Relaxed point defects in NaYMgWO6 (P21)

Each is one defect in a periodic cell, named by the atoms that it adds and removes. Nearby atoms may have rearranged, and its site needn't be the most stable one. Unless it was free, the lattice is the bulk crystal's, which may come from another functional.

One O vacancy (Mg8Na8O47W8Y8), relaxed in r2SCAN:
79
Lattice="-10.6677 0 0.0105 -5.2991 5.4992 -7.7772 -10.5982 0 -15.5544" pbc="T T T"
O -24.249 4.49 -20.906
O -18.904 4.474 -20.884
Y -22.675 3.3 -19.453
Y -17.328 3.293 -19.451
O -12.937 1.745 -17.977
O -18.78 4.603 -17.985
O -13.445 4.622 -17.997
Mg -19.939 2.958 -17.502
Mg -14.609 2.992 -17.488
O -16.341 4.043 -17.262
O -21.649 4.06 -17.259
O -17.685 0.354 -15.658
Na -11.974 2.784 -15.664
Na -14.585 0.027 -15.57
O -12.265 0.402 -15.618
Na -17.279 2.741 -15.566
Na -19.953 0.074 -15.495
O -19.624 2.877 -15.48
O -14.215 3.101 -15.471
Na -14.625 5.496 -15.539
O -15.553 1.289 -13.871
O -10.98 3.809 -13.867
O -16.239 3.935 -13.828
W -14.685 2.941 -13.717
W -20.003 3.035 -13.725
Mg -17.292 0.247 -13.639
Mg -12.02 0.213 -13.614
O -13.131 1.841 -13.107
O -18.43 1.864 -13.126
O -13.603 4.469 -13.126
O -18.878 4.461 -12.985
O -11.396 0.041 -11.65
Y -9.195 0.615 -11.686
O -15.178 2.762 -11.7
O -9.842 2.797 -11.678
Y -17.369 3.266 -11.651
Y -12.023 3.255 -11.679
O -11.393 5.477 -11.651
O -16.764 0.024 -11.632
Y -14.574 0.538 -11.648
O -12.998 1.717 -10.2
O -7.665 1.738 -10.196
O -13.473 4.604 -10.224
O -8.151 4.639 -10.145
Mg -14.636 2.991 -9.696
Mg -9.307 2.999 -9.686
W -11.907 0.2 -9.614
W -6.589 0.197 -9.624
O -15.701 1.201 -9.51
O -10.364 1.197 -9.483
O -11.042 4.039 -9.455
O -16.371 4.038 -9.449
O -12.398 0.324 -7.863
O -7.05 0.335 -7.868
Na -14.668 0.033 -7.816
Na -11.966 2.747 -7.779
Na -6.624 2.743 -7.78
O -14.234 3.101 -7.683
O -8.896 3.114 -7.678
O -10.257 1.292 -6.094
O -4.928 1.292 -6.106
O -5.589 3.975 -6.059
O -10.942 3.937 -6.045
Mg -6.661 0.219 -5.853
W -14.712 2.943 -5.935
W -9.387 2.941 -5.936
Mg -11.985 0.224 -5.836
O -13.145 1.864 -5.338
O -7.811 1.861 -5.346
Y -9.254 0.527 -3.886
O -9.889 2.755 -3.931
O -4.545 2.754 -3.935
O -11.444 0.003 -3.837
Y -3.914 0.542 -3.847
O -7.679 1.718 -2.463
W -6.614 0.183 -1.849
W -1.256 0.193 -1.841
O -10.357 1.17 -1.756
O -5.054 1.184 -1.746
